Relaxed crystal structures

Ti2TaO6 (P42/mnm), relaxed in r2SCAN:
{"group": "P4_2/mnm", "cell": {"a": 4.692, "c": 8.98}, "sites": [["Ta", "2a", 0, 0, 0], ["Ti", "4e", 0, 0, 0.3386], ["O", "4f", 0.2989, 0.2989, 0], ["O", "8j", 0.3009, 0.3009, 0.3354]]}

Ti2TaAl2C2 (R-3m), relaxed in r2SCAN:
{"group": "R-3m", "cell": {"a": 3.08, "c": 35.048}, "sites": [["Ta", "3a", 0, 0, 0], ["C", "6c", 0, 0, 0.2948], ["Ti", "6c", 0, 0, 0.4026], ["Al", "6c", 0, 0, 0.1341]]}

Ti2TaGa2C2 (P-3m1), relaxed in r2SCAN:
{"group": "P-3m1", "cell": {"a": 3.104, "c": 11.602}, "sites": [["Ta", "1a", 0, 0, 0], ["C", "2d", "1/3", "2/3", 0.1153], ["Ti", "2d", "1/3", "2/3", 0.7922], ["Ga", "2c", 0, 0, 0.3937]]}

Ti2TaSn2C2 (R-3m), relaxed in r2SCAN:
{"group": "R-3m", "cell": {"a": 3.195, "c": 35.796}, "sites": [["Ta", "3a", 0, 0, 0], ["C", "6c", 0, 0, 0.2969], ["Ti", "6c", 0, 0, 0.3994], ["Sn", "6c", 0, 0, 0.1298]]}

Ti2TaGe2C2 (R-3m), relaxed in r2SCAN:
{"group": "R-3m", "cell": {"a": 3.113, "c": 33.456}, "sites": [["Ta", "3a", 0, 0, 0], ["C", "6c", 0, 0, 0.2935], ["Ti", "6c", 0, 0, 0.4057], ["Ge", "6c", 0, 0, 0.135]]}

Ti2TaSn2C2 (P-3m1), relaxed in r2SCAN:
{"group": "P-3m1", "cell": {"a": 3.188, "c": 12.163}, "sites": [["Ta", "1a", 0, 0, 0], ["C", "2d", "1/3", "2/3", 0.1075], ["Ti", "2d", "1/3", "2/3", 0.8053], ["Sn", "2c", 0, 0, 0.3807]]}

Ti4Ta2Sn3C4 (P-6m2), relaxed in r2SCAN:
{"group": "P-6m2", "cell": {"a": 3.176, "c": 21.52}, "sites": [["Sn", "1a", 0, 0, 0], ["Ti", "2h", "1/3", "2/3", 0.1076], ["C", "2i", "2/3", "1/3", 0.1569], ["Ta", "2g", 0, 0, 0.2177], ["C", "2h", "1/3", "2/3", 0.2786], ["Ti", "2i", "2/3", "1/3", 0.3282], ["Sn", "2g", 0, 0, 0.433]]}

Ti4Ta2Sn3C4 (R3m), relaxed in r2SCAN:
{"group": "R3m", "cell": {"a": 3.157, "c": 65.353}, "sites": [["Sn", "3a", 0, 0, 0], ["Ti", "3a", 0, 0, 0.7021], ["C", "3a", 0, 0, 0.3857], ["Ta", "3a", 0, 0, 0.0719], ["C", "3a", 0, 0, 0.7588], ["Ta", "3a", 0, 0, 0.4456], ["C", "3a", 0, 0, 0.1319], ["Ti", "3a", 0, 0, 0.8156], ["Sn", "3a", 0, 0, 0.5171], ["Sn", "3a", 0, 0, 0.5618], ["Ti", "3a", 0, 0, 0.93], ["C", "3a", 0, 0, 0.2807], ["Ti", "3a", 0, 0, 0.6312]]}

Ti4Ta2Sn3C4 (P63/mmc), relaxed in r2SCAN:
{"group": "P6_3/mmc", "cell": {"a": 3.177, "c": 43.054}, "sites": [["Sn", "2b", 0, 0, 0.25], ["Ti", "4f", "1/3", "2/3", 0.1962], ["C", "4f", "1/3", "2/3", 0.8284], ["Ta", "4e", 0, 0, 0.1412], ["C", "4f", "1/3", "2/3", 0.1107], ["Ti", "4f", "1/3", "2/3", 0.914], ["Sn", "4e", 0, 0, 0.0336]]}
